Relaxed structures from a DFT study of gaseous Si(O)Me; name: methyloxosilicon

They can include metastable forms and fragments. An ion may have rearranged or come apart. Learned potentials proposed many of the starting structures.

The neutral form of Si(O)Me (1 C, 3 H, 1 O and 1 Si atoms, doublet), relaxed in ωB97X-D3(BJ):
6
pbc="F F F"
Si -0.322 0.761 -1.041
O 0.772 0.74 -2.101
C -0.152 -0.227 0.566
H -0.112 -1.285 0.296
H 0.796 0.058 1.03
H -0.981 -0.046 1.251

The cation of Si(O)Me (1 C, 3 H, 1 O and 1 Si atoms, charge +1, singlet), relaxed in ωB97X-D3(BJ):
6
pbc="F F F"
Si 0.359 0.375 -1.01
O 0.828 0.863 -2.332
C -0.217 -0.226 0.61
H -0.452 -1.291 0.51
H 0.589 -0.07 1.336
H -1.108 0.348 0.887

The anion of Si(O)Me (1 C, 3 H, 1 O and 1 Si atoms, charge -1, singlet), relaxed in ωB97X-D3(BJ):
6
pbc="F F F"
Si -0.455 0.815 -1.113
O 0.851 0.685 -1.965
C -0.154 -0.213 0.538
H -0.109 -1.281 0.28
H 0.814 0.063 0.977
H -0.947 -0.068 1.283
